Relaxed surfaces of Cs2InGaF6 (R-3m)

Miller indices refer to the conventional cell with roughly a = 6.5 Å, c = 33.3 Å. A slab's termination, or an adsorbate's site, needn't be the most stable one. Unless it was free, the lattice is the bulk crystal's, which may come from another functional.

A (0001) slab (8 Cs, 24 F, 4 Ga and 4 In atoms), relaxed in r2SCAN+rVV10 with the first 18 atoms held:
40
Lattice="6.2879 0 0 0 10.891 0 0 0 28.1031" pbc="T T F"
F 3.144 0.257 11.926
F 1.794 2.594 11.926
F 4.494 2.594 11.926
F 0 5.702 11.926
F 1.35 8.04 11.926
F 4.938 8.04 11.926
Cs 0 0 12.144
Cs 3.144 5.446 12.144
In 0 3.63 13.488
In 3.144 9.076 13.488
Cs 3.144 1.815 15.495
Cs 0 7.261 15.495
F 0 2.078 15.595
F 1.344 4.406 15.595
F 4.944 4.406 15.595
F 3.144 7.524 15.595
F 1.8 9.852 15.595
F 4.488 9.852 15.595
In 0 0.019 8.425
Cs 0 3.854 9.523
Cs 3.144 8.856 9.582
F 3.144 3.214 9.694
F 1.697 0.883 9.795
F 4.591 0.883 9.795
F 1.342 6.565 9.762
F 4.946 6.565 9.762
F 0 9.035 9.797
Ga 3.144 1.784 10.837
Ga 0 7.279 10.833
Ga 0 3.623 16.65
Ga 3.144 9.095 16.777
F 1.774 8.268 17.749
F 4.514 8.268 17.749
F 3.144 10.684 17.748
Cs 3.144 5.652 17.808
F 1.287 2.894 17.891
F 5.001 2.894 17.891
F 0 5.102 17.897
Cs 0 10.678 17.861
In 0 3.593 19.672

A (0001) slab (4 Cs, 12 F, 2 Ga and 2 In atoms), relaxed in r2SCAN+rVV10 with the first 6 atoms held:
20
Lattice="6.2879 0 0 -3.144 5.4455 0 0 0 26.7597" pbc="T T F"
In 0 0 12.144
Cs 0 3.63 14.151
F 1.344 0.776 14.252
F 4.944 0.776 14.252
F 3.144 3.894 14.252
Ga 0 0 15.357
Cs 0 0 8.295
F -1.366 2.842 8.779
F 1.366 2.842 8.779
F 0 5.207 8.779
Ga 0 3.63 9.759
Cs 3.144 1.815 10.767
F 0 2.105 10.985
F -1.321 4.393 10.985
F 1.321 4.393 10.985
Cs 3.144 1.815 16.237
F 0 1.478 16.636
F -1.864 4.707 16.636
F 1.864 4.707 16.636
In 0 0 18.394
